Relaxed structures from a DFT study of the fcc Rh(111) / 12.4 B atoms per nm² / fcc Rh(111) junction

They can include metastable forms and reference structures, such as a clean host or a free molecule. Learned potentials proposed many of the starting structures, and made any amorphous part.

The stack (B7Rh90), relaxed in r2SCAN under constraints:
97
Lattice="8.0623 0 0 -4.0312 6.9822 0 0 0 34" pbc="T T F"
Rh 0 1.552 6.5
Rh 2.687 1.552 6.5
Rh 5.375 1.552 6.5
Rh -1.344 3.879 6.5
Rh 1.344 3.879 6.5
Rh 4.031 3.879 6.5
Rh -2.687 6.206 6.5
Rh 0 6.206 6.5
Rh 2.687 6.206 6.5
Rh 1.344 0.776 8.694
Rh 4.031 0.776 8.694
Rh 6.719 0.776 8.694
Rh 0 3.103 8.694
Rh 2.687 3.103 8.694
Rh 5.375 3.103 8.694
Rh -1.344 5.431 8.694
Rh 1.344 5.431 8.694
Rh 4.031 5.431 8.694
Rh 0 4.654 10.849
Rh 0 -0.001 10.858
Rh 2.687 0.001 10.866
Rh 5.375 0.001 10.866
Rh 1.345 2.325 10.866
Rh 4.031 2.327 10.86
Rh 6.717 2.325 10.866
Rh 2.689 4.654 10.866
Rh 5.373 4.654 10.866
Rh -1.336 3.884 13.038
Rh 1.336 3.884 13.038
Rh 0 6.197 13.038
Rh 0 1.548 13.05
Rh 2.684 1.55 13.061
Rh 5.378 1.55 13.061
Rh 4.031 3.884 13.061
Rh -2.691 6.209 13.051
Rh 2.691 6.209 13.051
Rh 1.359 0.784 15.319
Rh 4.031 0.795 15.323
Rh 6.704 0.784 15.319
Rh 0 3.092 15.332
Rh 2.705 3.092 15.324
Rh 5.357 3.092 15.324
Rh -1.352 5.435 15.332
Rh 1.353 5.435 15.332
Rh 4.031 5.412 15.319
B 0 1.491 16.761
B 4.031 2.326 16.761
B -1.392 3.85 16.761
B 1.392 3.85 16.761
B -2.739 6.236 16.761
B 2.739 6.236 16.761
B 0 6.262 16.761
Rh 1.359 0.784 18.203
Rh 4.031 0.795 18.199
Rh 6.704 0.784 18.203
Rh 0 3.092 18.19
Rh 2.705 3.092 18.199
Rh 5.357 3.092 18.199
Rh -1.353 5.435 18.19
Rh 1.352 5.435 18.19
Rh 4.031 5.412 18.203
Rh 0 1.548 20.472
Rh 2.684 1.55 20.462
Rh 5.378 1.55 20.462
Rh -1.336 3.884 20.484
Rh 1.336 3.884 20.484
Rh 4.031 3.884 20.462
Rh -2.691 6.209 20.471
Rh 0 6.197 20.484
Rh 2.691 6.209 20.471
Rh 0 0 22.665
Rh 2.687 0.001 22.657
Rh 5.375 0.001 22.657
Rh 1.345 2.325 22.656
Rh 4.031 2.327 22.663
Rh 6.717 2.325 22.656
Rh 0 4.654 22.673
Rh 2.689 4.654 22.657
Rh 5.373 4.654 22.657
Rh 1.344 0.776 24.828
Rh 4.031 0.776 24.828
Rh 6.719 0.776 24.828
Rh 0 3.103 24.828
Rh 2.688 3.103 24.828
Rh 5.375 3.103 24.828
Rh -1.344 5.431 24.828
Rh 1.344 5.431 24.828
Rh 4.031 5.431 24.828
Rh 0 1.552 27.022
Rh 2.688 1.552 27.022
Rh 5.375 1.552 27.022
Rh -1.344 3.879 27.022
Rh 1.344 3.879 27.022
Rh 4.031 3.879 27.022
Rh -2.687 6.206 27.022
Rh 0 6.206 27.022
Rh 2.688 6.206 27.022

The stack (B7Rh90), relaxed in r2SCAN under constraints:
97
Lattice="8.0623 0 0 -4.0312 6.9822 0 0 0 34" pbc="T T F"
Rh 0 1.552 6.5
Rh 2.687 1.552 6.5
Rh 5.375 1.552 6.5
Rh -1.344 3.879 6.5
Rh 1.344 3.879 6.5
Rh 4.031 3.879 6.5
Rh -2.687 6.206 6.5
Rh 0 6.206 6.5
Rh 2.687 6.206 6.5
Rh 1.344 0.776 8.694
Rh 4.031 0.776 8.694
Rh 6.719 0.776 8.694
Rh 0 3.103 8.694
Rh 2.687 3.103 8.694
Rh 5.375 3.103 8.694
Rh -1.344 5.431 8.694
Rh 1.344 5.431 8.694
Rh 4.031 5.431 8.694
Rh 0 -0.001 10.858
Rh 5.375 -0.001 10.858
Rh -1.344 2.327 10.866
Rh 1.343 2.327 10.863
Rh 4.032 2.327 10.863
Rh -2.687 4.654 10.866
Rh 0 4.654 10.866
Rh 2.687 4.654 10.857
Rh -1.344 6.98 10.864
Rh -0.002 1.551 13.049
Rh 5.377 1.551 13.049
Rh 1.344 3.882 13.05
Rh 4.031 3.882 13.05
Rh -2.69 6.206 13.049
Rh 0.003 6.206 13.049
Rh 2.687 1.552 13.052
Rh -1.344 3.879 13.052
Rh 2.687 6.206 13.05
Rh 6.719 0.741 15.321
Rh 1.366 0.788 15.317
Rh 4.009 0.788 15.317
Rh 0.011 3.096 15.332
Rh 2.687 3.076 15.317
Rh 5.364 3.096 15.332
Rh -1.344 5.442 15.332
Rh 1.373 5.446 15.321
Rh 4.002 5.446 15.321
B 0.005 1.483 16.757
B 5.37 1.483 16.757
B -1.344 3.878 16.757
B 1.405 3.907 16.757
B 3.97 3.907 16.757
B -2.743 6.244 16.757
B 0.056 6.244 16.757
Rh 6.719 0.741 18.193
Rh 1.366 0.788 18.198
Rh 4.009 0.788 18.197
Rh 0.011 3.096 18.182
Rh 2.687 3.076 18.197
Rh 5.364 3.096 18.182
Rh -1.344 5.442 18.182
Rh 1.373 5.446 18.193
Rh 4.002 5.446 18.193
Rh -0.002 1.551 20.465
Rh 2.687 1.552 20.463
Rh 5.377 1.551 20.465
Rh -1.344 3.879 20.462
Rh 1.344 3.882 20.465
Rh 4.031 3.882 20.465
Rh -2.69 6.206 20.465
Rh 0.003 6.206 20.465
Rh 2.687 6.206 20.464
Rh -1.344 2.327 22.648
Rh -2.687 4.654 22.648
Rh 0 4.654 22.648
Rh 0 -0.001 22.656
Rh 5.375 -0.001 22.656
Rh 1.343 2.327 22.651
Rh 4.032 2.327 22.651
Rh 2.687 4.654 22.657
Rh -1.344 6.98 22.651
Rh 1.344 0.776 24.82
Rh 4.031 0.776 24.82
Rh 6.719 0.776 24.82
Rh 0 3.103 24.82
Rh 2.687 3.103 24.82
Rh 5.375 3.103 24.82
Rh -1.344 5.431 24.82
Rh 1.344 5.431 24.82
Rh 4.031 5.431 24.82
Rh 0 1.552 27.014
Rh 2.687 1.552 27.014
Rh 5.375 1.552 27.014
Rh -1.344 3.879 27.014
Rh 1.344 3.879 27.014
Rh 4.031 3.879 27.014
Rh -2.687 6.206 27.014
Rh 0 6.206 27.014
Rh 2.687 6.206 27.014

The stack (B7Rh90), relaxed in r2SCAN under constraints:
97
Lattice="8.0623 0 0 -4.0312 6.9822 0 0 0 34" pbc="T T F"
Rh 0 1.552 6.5
Rh 2.687 1.552 6.5
Rh 5.375 1.552 6.5
Rh -1.344 3.879 6.5
Rh 1.344 3.879 6.5
Rh 4.031 3.879 6.5
Rh -2.687 6.206 6.5
Rh 0 6.206 6.5
Rh 2.687 6.206 6.5
Rh 1.344 0.776 8.694
Rh 4.031 0.776 8.694
Rh 6.719 0.776 8.694
Rh 0 3.103 8.694
Rh 2.687 3.103 8.694
Rh 5.375 3.103 8.694
Rh -1.344 5.431 8.694
Rh 1.344 5.431 8.694
Rh 4.031 5.431 8.694
Rh 0 4.654 10.849
Rh 0 0 10.857
Rh 2.687 0.002 10.866
Rh 5.375 0.002 10.866
Rh 1.345 2.325 10.866
Rh 4.031 2.327 10.859
Rh 6.717 2.325 10.866
Rh 2.689 4.654 10.866
Rh 5.373 4.654 10.866
Rh -1.336 3.885 13.038
Rh 1.336 3.885 13.038
Rh 0 6.197 13.038
Rh 0 1.549 13.05
Rh 2.685 1.551 13.061
Rh 5.378 1.551 13.061
Rh 4.031 3.884 13.061
Rh -2.691 6.209 13.051
Rh 2.691 6.209 13.051
Rh 1.358 0.783 15.317
Rh 4.031 0.794 15.321
Rh 6.704 0.783 15.317
Rh 0 3.091 15.331
Rh 2.705 3.092 15.322
Rh 5.357 3.092 15.322
Rh -1.352 5.434 15.331
Rh 1.352 5.434 15.331
Rh 4.031 5.412 15.317
B 0 1.488 16.765
B 4.031 2.326 16.762
B -1.391 3.85 16.764
B 1.391 3.85 16.764
B -2.739 6.236 16.765
B 2.739 6.236 16.765
B 0 6.26 16.765
Rh 1.359 0.784 18.201
Rh 4.031 0.795 18.195
Rh 6.703 0.784 18.201
Rh 0 3.091 18.189
Rh 2.706 3.093 18.195
Rh 5.356 3.093 18.195
Rh -1.353 5.435 18.189
Rh 1.353 5.435 18.189
Rh 4.031 5.414 18.202
Rh 0 1.554 20.485
Rh 2.687 1.556 20.474
Rh 5.375 1.556 20.474
Rh -1.334 3.889 20.495
Rh 1.333 3.889 20.495
Rh 4.031 3.884 20.475
Rh -2.69 6.212 20.485
Rh 0 6.199 20.495
Rh 2.689 6.212 20.485
Rh 1.345 0.781 22.685
Rh 4.031 0.781 22.68
Rh 6.717 0.781 22.685
Rh 0 3.102 22.684
Rh 2.687 3.108 22.68
Rh 5.375 3.108 22.68
Rh -1.349 5.439 22.685
Rh 1.349 5.439 22.685
Rh 4.031 5.434 22.686
Rh 0 0.005 24.845
Rh 2.687 0.005 24.845
Rh 5.375 0.005 24.845
Rh -1.344 2.333 24.845
Rh 1.344 2.333 24.845
Rh 4.031 2.333 24.845
Rh -2.688 4.66 24.845
Rh 0 4.66 24.845
Rh 2.687 4.66 24.845
Rh 0 1.557 27.039
Rh 2.687 1.557 27.039
Rh 5.375 1.557 27.039
Rh -1.344 3.884 27.039
Rh 1.344 3.884 27.039
Rh 4.031 3.884 27.039
Rh -2.688 6.212 27.039
Rh 0 6.212 27.039
Rh 2.687 6.212 27.039

The stack (B7Rh90), relaxed in r2SCAN under constraints:
97
Lattice="8.0623 0 0 -4.0312 6.9822 0 0 0 34" pbc="T T F"
Rh 0 1.552 6.5
Rh 2.687 1.552 6.5
Rh 5.375 1.552 6.5
Rh -1.344 3.879 6.5
Rh 1.344 3.879 6.5
Rh 4.031 3.879 6.5
Rh -2.687 6.206 6.5
Rh 0 6.206 6.5
Rh 2.687 6.206 6.5
Rh 1.344 0.776 8.694
Rh 4.031 0.776 8.694
Rh 6.719 0.776 8.694
Rh 0 3.103 8.694
Rh 2.687 3.103 8.694
Rh 5.375 3.103 8.694
Rh -1.344 5.431 8.694
Rh 1.344 5.431 8.694
Rh 4.031 5.431 8.694
Rh 0 0.002 10.879
Rh 2.683 0.002 10.851
Rh 5.379 0.002 10.851
Rh -1.341 2.325 10.879
Rh 1.341 2.325 10.879
Rh 4.031 2.328 10.856
Rh 0 4.649 10.851
Rh 2.689 4.653 10.856
Rh 5.373 4.653 10.856
Rh 4.031 3.88 13.043
Rh 0 6.207 13.015
Rh 2.697 1.544 13.051
Rh 5.365 1.545 13.051
Rh 0 1.553 13.088
Rh -1.341 3.892 13.051
Rh 1.341 3.892 13.051
Rh -2.675 6.203 13.052
Rh 2.676 6.203 13.052
Rh 1.351 0.771 15.339
Rh 4.031 0.78 15.31
Rh 6.712 0.771 15.339
Rh 0 3.109 15.338
Rh 2.673 3.094 15.346
Rh 5.39 3.094 15.346
Rh -1.348 5.426 15.311
Rh 1.348 5.426 15.311
Rh 4.031 5.446 15.346
B 0 6.207 16.721
B 0 0.06 16.795
B -1.292 2.296 16.795
B 1.292 2.297 16.795
B 4.031 2.271 16.782
B -2.639 4.682 16.782
B 2.639 4.682 16.782
Rh 4.031 0.748 18.196
Rh 1.362 0.765 18.226
Rh 6.701 0.765 18.226
Rh 0 3.124 18.225
Rh 2.68 3.099 18.207
Rh 5.382 3.099 18.207
Rh -1.319 5.444 18.196
Rh 1.319 5.444 18.196
Rh 4.031 5.439 18.207
Rh 0 0.003 20.488
Rh -1.339 2.323 20.487
Rh 1.339 2.323 20.487
Rh 4.031 2.333 20.494
Rh 2.694 4.649 20.494
Rh 5.368 4.649 20.494
Rh 0 4.651 20.472
Rh -1.345 6.981 20.472
Rh 1.345 6.981 20.472
Rh 2.688 1.548 22.668
Rh 5.375 1.548 22.668
Rh 0 1.551 22.679
Rh -1.342 3.879 22.668
Rh 1.342 3.879 22.668
Rh 4.031 3.878 22.683
Rh -2.686 6.207 22.668
Rh 0 6.206 22.674
Rh 2.686 6.207 22.668
Rh 1.344 0.774 24.84
Rh 4.031 0.774 24.84
Rh 6.719 0.774 24.84
Rh 0 3.102 24.84
Rh 2.688 3.102 24.84
Rh 5.375 3.102 24.84
Rh -1.344 5.429 24.84
Rh 1.344 5.429 24.84
Rh 4.031 5.429 24.84
Rh -1.344 2.326 27.034
Rh 1.344 2.326 27.034
Rh 4.031 2.326 27.034
Rh -2.687 4.653 27.034
Rh 0 4.653 27.034
Rh 2.688 4.653 27.034
Rh -4.031 6.981 27.034
Rh -1.344 6.981 27.034
Rh 1.344 6.981 27.034

The stack (B7Rh90), relaxed in r2SCAN under constraints:
97
Lattice="8.0623 0 0 -4.0312 6.9822 0 0 0 34" pbc="T T F"
Rh 0 1.552 6.5
Rh 2.687 1.552 6.5
Rh 5.375 1.552 6.5
Rh -1.344 3.879 6.5
Rh 1.344 3.879 6.5
Rh 4.031 3.879 6.5
Rh -2.687 6.206 6.5
Rh 0 6.206 6.5
Rh 2.687 6.206 6.5
Rh 1.344 0.776 8.694
Rh 4.031 0.776 8.694
Rh 6.719 0.776 8.694
Rh 0 3.103 8.694
Rh 2.687 3.103 8.694
Rh 5.375 3.103 8.694
Rh -1.344 5.431 8.694
Rh 1.344 5.431 8.694
Rh 4.031 5.431 8.694
Rh 2.687 -0.001 10.854
Rh -1.344 2.328 10.871
Rh 1.344 2.327 10.865
Rh 4.031 2.327 10.865
Rh -2.688 4.654 10.857
Rh 0 4.654 10.857
Rh 2.687 4.653 10.859
Rh 1.344 6.981 10.866
Rh 4.031 6.981 10.866
Rh 2.687 1.554 13.047
Rh 1.346 3.879 13.048
Rh 4.029 3.879 13.048
Rh 2.687 6.202 13.047
Rh 0.002 1.554 13.052
Rh 5.373 1.554 13.052
Rh -1.344 3.884 13.054
Rh -2.685 6.201 13.052
Rh -0.002 6.201 13.052
Rh 1.35 0.737 15.318
Rh 4.025 0.737 15.318
Rh 6.719 0.768 15.331
Rh -0.005 3.115 15.332
Rh 2.687 3.096 15.331
Rh 5.38 3.115 15.332
Rh 1.315 5.45 15.315
Rh 4.06 5.45 15.315
Rh -1.344 5.48 15.316
B 0.049 1.523 16.757
B 2.687 1.466 16.757
B 5.326 1.523 16.757
B 1.344 3.939 16.757
B 4.031 3.939 16.757
B -1.344 4.01 16.757
B 2.687 6.145 16.757
Rh 1.35 0.737 18.196
Rh 4.025 0.737 18.196
Rh 6.719 0.769 18.183
Rh -0.005 3.115 18.183
Rh 2.687 3.096 18.183
Rh 5.38 3.115 18.183
Rh 1.315 5.45 18.199
Rh 4.06 5.45 18.199
Rh -1.344 5.48 18.198
Rh 0.002 1.554 20.462
Rh 2.687 1.554 20.468
Rh 5.373 1.554 20.462
Rh -1.344 3.884 20.461
Rh 1.346 3.879 20.467
Rh 4.028 3.879 20.467
Rh -2.685 6.201 20.463
Rh -0.002 6.201 20.462
Rh 2.687 6.202 20.467
Rh -1.344 2.328 22.643
Rh 1.344 2.327 22.649
Rh 4.031 2.327 22.649
Rh 1.344 6.981 22.648
Rh 4.031 6.981 22.648
Rh 2.687 -0.001 22.66
Rh -2.688 4.654 22.657
Rh 0 4.654 22.657
Rh 2.687 4.653 22.655
Rh 1.344 0.776 24.82
Rh 4.031 0.776 24.82
Rh 6.719 0.776 24.82
Rh 0 3.103 24.82
Rh 2.687 3.103 24.82
Rh 5.375 3.103 24.82
Rh -1.344 5.431 24.82
Rh 1.344 5.431 24.82
Rh 4.031 5.431 24.82
Rh 0 1.552 27.014
Rh 2.687 1.552 27.014
Rh 5.375 1.552 27.014
Rh -1.344 3.879 27.014
Rh 1.344 3.879 27.014
Rh 4.031 3.879 27.014
Rh -2.687 6.206 27.014
Rh 0 6.206 27.014
Rh 2.687 6.206 27.014

The stack (B7Rh90), relaxed in r2SCAN under constraints:
97
Lattice="8.0623 0 0 -4.0312 6.9822 0 0 0 34" pbc="T T F"
Rh 0 1.552 6.5
Rh 2.687 1.552 6.5
Rh 5.375 1.552 6.5
Rh -1.344 3.879 6.5
Rh 1.344 3.879 6.5
Rh 4.031 3.879 6.5
Rh -2.687 6.206 6.5
Rh 0 6.206 6.5
Rh 2.687 6.206 6.5
Rh 1.344 0.776 8.694
Rh 4.031 0.776 8.694
Rh 6.719 0.776 8.694
Rh 0 3.103 8.694
Rh 2.687 3.103 8.694
Rh 5.375 3.103 8.694
Rh -1.344 5.431 8.694
Rh 1.344 5.431 8.694
Rh 4.031 5.431 8.694
Rh 5.371 0 10.847
Rh 4.03 2.329 10.85
Rh -1.342 2.326 10.866
Rh 1.341 2.327 10.866
Rh -2.685 4.656 10.867
Rh 0 4.654 10.866
Rh 2.688 4.657 10.864
Rh -4.03 6.981 10.861
Rh -1.348 6.98 10.873
Rh 2.692 1.557 13.047
Rh 5.364 1.552 13.034
Rh 4.029 3.871 13.042
Rh 2.67 6.216 13.039
Rh -0.001 1.554 13.065
Rh -1.336 3.876 13.053
Rh 1.344 3.883 13.054
Rh -2.689 6.208 13.067
Rh 0.001 6.208 13.052
Rh 1.336 0.771 15.338
Rh 4.036 0.77 15.338
Rh 6.747 0.761 15.324
Rh 0.043 3.07 15.319
Rh 2.712 3.112 15.323
Rh 5.381 3.093 15.324
Rh -1.336 5.425 15.336
Rh 1.379 5.426 15.322
Rh 4.01 5.432 15.307
B 5.43 1.525 16.768
B 2.646 1.585 16.768
B -1.227 3.796 16.768
B 1.389 3.884 16.768
B 5.241 4.7 16.768
B 0.055 6.168 16.768
B 4.031 6.97 16.768
Rh 1.336 0.771 18.198
Rh 4.036 0.77 18.197
Rh 6.747 0.761 18.212
Rh 0.043 3.07 18.216
Rh 2.712 3.112 18.212
Rh 5.381 3.093 18.212
Rh -1.336 5.425 18.199
Rh 1.379 5.426 18.214
Rh 4.01 5.432 18.228
Rh -0.001 1.554 20.47
Rh 2.692 1.557 20.489
Rh 5.364 1.552 20.502
Rh -1.336 3.876 20.483
Rh 1.344 3.883 20.481
Rh 4.029 3.871 20.493
Rh -2.689 6.208 20.468
Rh 0.001 6.208 20.483
Rh 2.67 6.217 20.497
Rh 5.371 0 22.688
Rh -1.342 2.326 22.669
Rh 1.341 2.327 22.669
Rh 4.03 2.329 22.685
Rh -2.685 4.656 22.668
Rh 0 4.655 22.669
Rh 2.688 4.657 22.671
Rh -4.03 6.981 22.674
Rh -1.348 6.98 22.662
Rh 1.344 0.776 24.841
Rh 4.031 0.776 24.841
Rh 6.719 0.776 24.841
Rh 0 3.103 24.841
Rh 2.687 3.103 24.841
Rh 5.375 3.103 24.841
Rh -1.344 5.431 24.841
Rh 1.344 5.431 24.841
Rh 4.031 5.431 24.841
Rh 0 1.552 27.035
Rh 2.687 1.552 27.035
Rh 5.375 1.552 27.035
Rh -1.344 3.879 27.035
Rh 1.344 3.879 27.035
Rh 4.031 3.879 27.035
Rh -2.687 6.206 27.035
Rh 0 6.206 27.035
Rh 2.687 6.206 27.035

The stack (B7Rh90), relaxed in r2SCAN under constraints:
97
Lattice="8.0623 0 0 -4.0312 6.9822 0 0 0 34" pbc="T T F"
Rh 0 1.552 6.5
Rh 2.687 1.552 6.5
Rh 5.375 1.552 6.5
Rh -1.344 3.879 6.5
Rh 1.344 3.879 6.5
Rh 4.031 3.879 6.5
Rh -2.687 6.206 6.5
Rh 0 6.206 6.5
Rh 2.687 6.206 6.5
Rh 1.344 0.776 8.694
Rh 4.031 0.776 8.694
Rh 6.719 0.776 8.694
Rh 0 3.103 8.694
Rh 2.687 3.103 8.694
Rh 5.375 3.103 8.694
Rh -1.344 5.431 8.694
Rh 1.344 5.431 8.694
Rh 4.031 5.431 8.694
Rh 0 0 10.855
Rh 2.687 0.002 10.866
Rh 5.375 0.002 10.866
Rh 1.345 2.325 10.866
Rh 4.031 2.327 10.86
Rh 6.717 2.325 10.866
Rh 0 4.654 10.851
Rh 2.69 4.653 10.866
Rh 5.373 4.653 10.866
Rh 0 1.547 13.046
Rh -1.337 3.883 13.041
Rh 1.337 3.883 13.041
Rh -2.692 6.209 13.047
Rh 0 6.199 13.041
Rh 2.692 6.209 13.047
Rh 2.687 1.551 13.062
Rh 5.376 1.551 13.062
Rh 4.031 3.882 13.063
Rh 1.362 0.785 15.309
Rh 4.031 0.803 15.338
Rh 6.701 0.785 15.309
Rh 0 3.093 15.328
Rh 2.712 3.088 15.339
Rh 5.351 3.088 15.339
Rh -1.351 5.434 15.328
Rh 1.351 5.434 15.328
Rh 4.031 5.408 15.309
B 0 1.49 16.74
B -2.739 6.236 16.74
B 2.739 6.236 16.74
B 4.031 2.326 16.813
B -1.392 3.85 16.752
B 1.392 3.85 16.752
B 0 6.262 16.752
Rh 1.351 0.78 18.195
Rh 4.031 0.77 18.224
Rh 6.712 0.78 18.195
Rh 0 3.086 18.188
Rh 2.683 3.106 18.223
Rh 5.379 3.106 18.223
Rh -1.358 5.439 18.188
Rh 1.358 5.439 18.188
Rh 4.031 5.423 18.196
Rh 4.031 6.98 20.447
Rh 2.697 0.006 20.483
Rh 5.365 0.006 20.483
Rh 1.356 2.329 20.483
Rh 4.031 2.325 20.52
Rh 6.707 2.329 20.483
Rh 2.69 4.64 20.483
Rh 5.372 4.64 20.483
Rh 0 4.652 20.491
Rh 0 1.548 22.655
Rh 2.683 1.548 22.683
Rh 5.379 1.548 22.683
Rh -1.342 3.879 22.678
Rh 1.342 3.879 22.678
Rh 4.031 3.883 22.683
Rh -2.69 6.207 22.655
Rh 0 6.204 22.678
Rh 2.69 6.207 22.655
Rh 1.344 0.774 24.84
Rh 4.031 0.774 24.84
Rh 6.719 0.774 24.84
Rh 0 3.102 24.84
Rh 2.688 3.102 24.84
Rh 5.375 3.102 24.84
Rh -1.344 5.429 24.84
Rh 1.344 5.429 24.84
Rh 4.031 5.429 24.84
Rh -1.344 2.326 27.034
Rh 1.344 2.326 27.034
Rh 4.031 2.326 27.034
Rh -2.687 4.653 27.034
Rh 0 4.653 27.034
Rh 2.688 4.653 27.034
Rh -4.031 6.981 27.034
Rh -1.344 6.981 27.034
Rh 1.344 6.981 27.034

The stack (B7Rh90), relaxed in r2SCAN under constraints:
97
Lattice="8.0623 0 0 -4.0312 6.9822 0 0 0 34" pbc="T T F"
Rh 0 1.552 6.5
Rh 2.687 1.552 6.5
Rh 5.375 1.552 6.5
Rh -1.344 3.879 6.5
Rh 1.344 3.879 6.5
Rh 4.031 3.879 6.5
Rh -2.687 6.206 6.5
Rh 0 6.206 6.5
Rh 2.687 6.206 6.5
Rh 1.344 0.776 8.694
Rh 4.031 0.776 8.694
Rh 6.719 0.776 8.694
Rh 0 3.103 8.694
Rh 2.687 3.103 8.694
Rh 5.375 3.103 8.694
Rh -1.344 5.431 8.694
Rh 1.344 5.431 8.694
Rh 4.031 5.431 8.694
Rh 4.032 2.329 10.849
Rh 2.694 4.658 10.849
Rh 1.346 6.981 10.849
Rh 0.004 0.002 10.871
Rh -1.342 2.328 10.87
Rh 1.341 2.327 10.865
Rh -2.683 4.656 10.871
Rh -0.001 4.652 10.865
Rh -1.346 6.98 10.872
Rh 5.362 1.545 13.03
Rh 2.691 1.558 13.044
Rh 1.356 3.886 13.036
Rh 4.029 3.869 13.041
Rh 0.007 6.207 13.044
Rh 2.677 6.21 13.041
Rh 0.007 1.56 13.071
Rh -1.334 3.882 13.071
Rh -2.684 6.21 13.077
Rh 3.986 0.749 15.328
Rh 1.316 0.766 15.338
Rh 6.715 0.753 15.331
Rh 0.013 3.109 15.319
Rh 2.688 3.111 15.319
Rh 5.354 3.11 15.331
Rh -1.365 5.409 15.338
Rh 1.352 5.426 15.319
Rh 4.005 5.415 15.321
B 5.275 1.493 16.77
B 2.612 1.592 16.77
B -1.226 2.396 16.77
B 1.376 3.897 16.77
B 5.334 4.69 16.77
B -0.003 6.119 16.77
B 4.041 6.928 16.77
Rh 3.986 0.749 18.212
Rh 1.316 0.766 18.201
Rh 6.715 0.753 18.208
Rh 0.013 3.109 18.221
Rh 2.688 3.111 18.221
Rh 5.354 3.11 18.208
Rh -1.365 5.41 18.201
Rh 1.352 5.426 18.22
Rh 4.005 5.415 18.218
Rh 5.362 1.545 20.509
Rh 0.007 1.56 20.468
Rh 2.691 1.558 20.495
Rh -1.334 3.882 20.468
Rh 1.356 3.886 20.503
Rh 4.029 3.869 20.498
Rh -2.684 6.21 20.462
Rh 0.007 6.208 20.496
Rh 2.677 6.21 20.498
Rh 0.004 0.002 22.668
Rh -1.342 2.328 22.668
Rh 1.341 2.327 22.674
Rh 4.032 2.329 22.69
Rh -2.683 4.656 22.668
Rh -0.001 4.652 22.674
Rh 2.694 4.658 22.69
Rh -1.346 6.98 22.667
Rh 1.346 6.981 22.69
Rh 1.344 0.776 24.844
Rh 4.031 0.776 24.844
Rh 6.719 0.776 24.844
Rh 0 3.103 24.844
Rh 2.688 3.103 24.844
Rh 5.375 3.103 24.844
Rh -1.344 5.431 24.844
Rh 1.344 5.431 24.844
Rh 4.031 5.431 24.844
Rh 0 1.552 27.039
Rh 2.688 1.552 27.039
Rh 5.375 1.552 27.039
Rh -1.344 3.879 27.039
Rh 1.344 3.879 27.039
Rh 4.031 3.879 27.039
Rh -2.687 6.206 27.039
Rh 0 6.206 27.039
Rh 2.688 6.206 27.039

The stack (B7Rh90), relaxed in r2SCAN under constraints:
97
Lattice="8.0623 0 0 -4.0312 6.9822 0 0 0 34" pbc="T T F"
Rh 0 1.552 6.5
Rh 2.687 1.552 6.5
Rh 5.375 1.552 6.5
Rh -1.344 3.879 6.5
Rh 1.344 3.879 6.5
Rh 4.031 3.879 6.5
Rh -2.687 6.206 6.5
Rh 0 6.206 6.5
Rh 2.687 6.206 6.5
Rh 1.344 0.776 8.694
Rh 4.031 0.776 8.694
Rh 6.719 0.776 8.694
Rh 0 3.103 8.694
Rh 2.687 3.103 8.694
Rh 5.375 3.103 8.694
Rh -1.344 5.431 8.694
Rh 1.344 5.431 8.694
Rh 4.031 5.431 8.694
Rh 0 0 10.857
Rh 5.375 0 10.857
Rh -1.344 2.326 10.866
Rh 1.343 2.327 10.863
Rh 4.032 2.327 10.863
Rh -2.687 4.654 10.866
Rh 0 4.654 10.866
Rh 2.687 4.654 10.857
Rh -1.344 6.98 10.863
Rh -0.001 1.551 13.049
Rh 5.376 1.551 13.049
Rh 1.344 3.882 13.05
Rh 4.031 3.882 13.05
Rh -2.69 6.206 13.049
Rh 0.003 6.206 13.049
Rh 2.687 1.552 13.051
Rh -1.344 3.88 13.052
Rh 2.687 6.207 13.05
Rh 6.719 0.741 15.319
Rh 1.366 0.786 15.315
Rh 4.009 0.786 15.315
Rh 0.011 3.095 15.33
Rh 2.687 3.076 15.315
Rh 5.364 3.095 15.33
Rh -1.344 5.441 15.33
Rh 1.372 5.445 15.319
Rh 4.002 5.445 15.319
B 0.005 1.482 16.761
B 5.37 1.482 16.761
B -1.344 3.877 16.76
B 1.404 3.907 16.761
B 3.971 3.907 16.761
B -2.743 6.242 16.761
B 0.055 6.242 16.761
Rh 6.719 0.741 18.191
Rh 1.366 0.788 18.194
Rh 4.008 0.788 18.194
Rh 0.011 3.096 18.181
Rh 2.687 3.077 18.195
Rh 5.364 3.096 18.181
Rh -1.344 5.442 18.181
Rh 1.374 5.447 18.19
Rh 4.001 5.447 18.19
Rh -0.001 1.554 20.477
Rh 2.687 1.555 20.477
Rh 5.375 1.554 20.477
Rh -1.344 3.882 20.469
Rh 1.344 3.884 20.477
Rh 4.03 3.884 20.477
Rh -2.69 6.21 20.477
Rh 0.002 6.21 20.477
Rh 2.687 6.21 20.476
Rh 1.342 0.779 22.675
Rh 4.033 0.779 22.675
Rh 6.718 0.78 22.68
Rh -0.001 3.108 22.67
Rh 2.687 3.109 22.675
Rh 5.376 3.108 22.67
Rh -1.344 5.434 22.67
Rh 1.344 5.435 22.68
Rh 4.031 5.435 22.68
Rh 0 0.005 24.837
Rh 2.687 0.005 24.837
Rh 5.375 0.005 24.837
Rh -1.344 2.332 24.837
Rh 1.344 2.332 24.837
Rh 4.031 2.332 24.837
Rh -2.688 4.659 24.837
Rh 0 4.659 24.837
Rh 2.687 4.659 24.837
Rh 0 1.556 27.031
Rh 2.687 1.556 27.031
Rh 5.375 1.556 27.031
Rh -1.344 3.884 27.031
Rh 1.344 3.884 27.031
Rh 4.031 3.884 27.031
Rh -2.688 6.211 27.031
Rh 0 6.211 27.031
Rh 2.687 6.211 27.031
